Relaxed crystal structures

Y8Cu7MgO20 (P1), relaxed in r2SCAN+U:
{"group": "P1", "cell": {"a": 3.492, "b": 10.799, "c": 12.51, "alpha": 90.36, "beta": 90.08, "gamma": 90.27}, "sites": [["Y", "1a", 0, 0, 0], ["Y", "1a", 0.0044, 0.1673, 0.6745], ["Y", "1a", 0.0356, 0.6684, 0.6692], ["Y", "1a", 0.0371, 0.5015, 0.0076], ["Y", "1a", 0.4961, 0.4155, 0.5037], ["Y", "1a", 0.4902, 0.2478, 0.1761], ["Y", "1a", 0.5508, 0.7506, 0.1739], ["Y", "1a", 0.5479, 0.9159, 0.5034], ["Cu", "1a", 0.1104, 0.9687, 0.2868], ["Cu", "1a", 0.1133, 0.6969, 0.3882], ["Cu", "1a", 0.4398, 0.2219, 0.8896], ["Cu", "1a", 0.4413, 0.947, 0.7843], ["Cu", "1a", 0.6092, 0.452, 0.7883], ["Cu", "1a", 0.9285, 0.1959, 0.3907], ["Cu", "1a", 0.9323, 0.4688, 0.288], ["Mg", "1a", 0.5238, 0.7106, 0.8846], ["O", "1a", -0.0018, 0.5314, 0.438], ["O", "1a", -0.0019, 0.3807, 0.1498], ["O", "1a", -0.0016, 0.605, 0.845], ["O", "1a", 0.0473, 0.8832, 0.1466], ["O", "1a", 0.0429, 0.784, 0.5245], ["O", "1a", 0.0493, 0.0308, 0.4363], ["O", "1a", 0.0512, 0.6341, 0.24], ["O", "1a", 0.1215, 0.0844, 0.8375], ["O", "1a", 0.4348, 0.8341, 0.3376], ["O", "1a", 0.5062, 0.2838, 0.741], ["O", "1a", 0.5043, 0.1357, 0.0273], ["O", "1a", 0.5029, 0.8857, 0.9327], ["O", "1a", 0.5088, 0.0363, 0.6477], ["O", "1a", 0.5344, 0.6304, 0.031], ["O", "1a", 0.5359, 0.7817, 0.7306], ["O", "1a", 0.5402, 0.5316, 0.6518], ["O", "1a", 0.5483, 0.3912, 0.9329], ["O", "1a", 0.6105, 0.3329, 0.3398], ["O", "1a", 0.986, 0.1339, 0.2413], ["O", "1a", 0.9983, 0.2837, 0.5288]]}

Cu2MgO4 (I41/a), relaxed in r2SCAN+U:
{"group": "I4_1/a", "origin": 2, "cell": {"a": 5.371, "c": 9.307}, "sites": [["Mg", "4b", 0, 0.25, 0.625], ["Cu", "8c", 0, 0, 0], ["O", "16f", 0.156, -0.0482, 0.1736]]}

Y3Cu8MgO16 (P1), relaxed in r2SCAN+U:
{"group": "P1", "cell": {"a": 5.627, "b": 5.553, "c": 9.503, "alpha": 89.58, "beta": 89.34, "gamma": 91.9}, "sites": [["Mg", "1a", -0.0049, 0.2621, 0.6378], ["Y", "1a", 0.5044, 0.2516, 0.8713], ["Y", "1a", 0.4969, 0.7495, 0.1235], ["Y", "1a", -0.0005, 0.7456, 0.3813], ["Cu", "1a", 0.0012, 0.0021, -0.001], ["Cu", "1a", 0, 0.4996, -0.0003], ["Cu", "1a", 0.5013, 0.0044, 0.5019], ["Cu", "1a", 0.4982, 0.494, 0.5029], ["Cu", "1a", 0.2544, 0.2472, 0.2515], ["Cu", "1a", 0.7494, 0.2526, 0.2531], ["Cu", "1a", 0.247, 0.7453, 0.7468], ["Cu", "1a", 0.7516, 0.7564, 0.7486], ["O", "1a", 0.1516, 0.9558, 0.1819], ["O", "1a", 0.8524, 0.0481, 0.8178], ["O", "1a", 0.7079, 0.1135, 0.0766], ["O", "1a", 0.2936, 0.8875, 0.9219], ["O", "1a", 0.6654, 0.4605, 0.6772], ["O", "1a", 0.3475, 0.5407, 0.3222], ["O", "1a", 0.2005, 0.5984, 0.5769], ["O", "1a", 0.7925, 0.3835, 0.4281], ["O", "1a", 0.8454, 0.5466, 0.1817], ["O", "1a", 0.1534, 0.4523, 0.8196], ["O", "1a", 0.2904, 0.3867, 0.0748], ["O", "1a", 0.7104, 0.615, 0.9244], ["O", "1a", 0.3448, 0.0415, 0.672], ["O", "1a", 0.6461, 0.9586, 0.3272], ["O", "1a", 0.7859, 0.9085, 0.5751], ["O", "1a", 0.2204, 0.1086, 0.4297]]}

Y3Cu8MgO16 (P1), relaxed in HSE06:
{"group": "P1", "cell": {"a": 5.649, "b": 5.552, "c": 9.463, "alpha": 89.52, "beta": 89.38, "gamma": 92.3}, "sites": [["Mg", "1a", -0.0108, 0.2703, 0.6416], ["Y", "1a", 0.5043, 0.252, 0.8717], ["Y", "1a", 0.4969, 0.7497, 0.1235], ["Y", "1a", 0.0007, 0.7451, 0.3814], ["Cu", "1a", 0.0012, 0.0026, -0.0013], ["Cu", "1a", -0.0001, 0.5005, 0.0001], ["Cu", "1a", 0.5044, 0.0026, 0.5013], ["Cu", "1a", 0.497, 0.4939, 0.5031], ["Cu", "1a", 0.2567, 0.2465, 0.2511], ["Cu", "1a", 0.7501, 0.2538, 0.2537], ["Cu", "1a", 0.2486, 0.7448, 0.7467], ["Cu", "1a", 0.7498, 0.7576, 0.7492], ["O", "1a", 0.1544, 0.9576, 0.182], ["O", "1a", 0.85, 0.0477, 0.8172], ["O", "1a", 0.7096, 0.1153, 0.0781], ["O", "1a", 0.2924, 0.8866, 0.9209], ["O", "1a", 0.664, 0.4636, 0.6791], ["O", "1a", 0.3456, 0.5388, 0.3211], ["O", "1a", 0.2004, 0.6013, 0.5776], ["O", "1a", 0.7915, 0.3835, 0.4272], ["O", "1a", 0.8435, 0.5455, 0.1824], ["O", "1a", 0.1548, 0.4548, 0.8196], ["O", "1a", 0.2893, 0.3854, 0.0757], ["O", "1a", 0.7114, 0.6182, 0.9244], ["O", "1a", 0.3532, 0.0362, 0.6713], ["O", "1a", 0.6487, 0.9612, 0.3278], ["O", "1a", 0.782, 0.9032, 0.5748], ["O", "1a", 0.2291, 0.1067, 0.4279]]}

Y2Cu12MgO16 (Fm-3), relaxed in r2SCAN+U:
{"group": "Fm-3", "cell": {"a": 11.021}, "sites": [["Mg", "4a", 0, 0, 0], ["Y", "8c", 0.25, 0.25, 0.25], ["Cu", "48h", 0, 0.2525, 0.1197], ["O", "32f", 0.1213, 0.1213, 0.1213], ["O", "32f", 0.3689, 0.3689, 0.3689]]}

Y3Cu8MgO16 (P1), relaxed in r2SCAN+U:
{"group": "P1", "cell": {"a": 7.788, "b": 6.225, "c": 6.207, "alpha": 80.17, "beta": 90, "gamma": 88.93}, "sites": [["Mg", "1a", 0.117, 0.501, 0.761], ["Y", "1a", 0.6264, -0.0018, 0.25], ["Y", "1a", 0.372, 0.0025, 0.7486], ["Y", "1a", 0.875, 0.5006, 0.2476], ["Cu", "1a", 0.0001, 0.0043, -0.011], ["Cu", "1a", 0.493, 0.4976, 0.5086], ["Cu", "1a", 0.2468, 0.7458, 0.253], ["Cu", "1a", 0.7536, 0.2527, 0.7478], ["Cu", "1a", 0.2476, 0.2513, 0.2446], ["Cu", "1a", 0.7536, 0.7481, 0.75], ["Cu", "1a", 0.4931, 0.5016, 0.0039], ["Cu", "1a", 0.0003, -0.006, 0.4955], ["O", "1a", 0.057, 0.2828, 0.0689], ["O", "1a", 0.9494, 0.724, 0.9128], ["O", "1a", 0.912, 0.8728, 0.2683], ["O", "1a", 0.0903, 0.1286, 0.7117], ["O", "1a", 0.5554, 0.7739, 0.5854], ["O", "1a", 0.441, 0.221, 0.4186], ["O", "1a", 0.3928, 0.3777, 0.7842], ["O", "1a", 0.5858, 0.6255, 0.2279], ["O", "1a", 0.6897, 0.3338, 0.0243], ["O", "1a", 0.8062, 0.1678, 0.4684], ["O", "1a", 0.8511, 0.5257, 0.6252], ["O", "1a", 0.6596, 0.975, 0.8767], ["O", "1a", 0.1939, 0.8164, 0.5258], ["O", "1a", 0.2958, 0.6694, 0.9835], ["O", "1a", 0.3338, 0.0135, 0.1309], ["O", "1a", 0.1631, 0.4789, 0.3709]]}
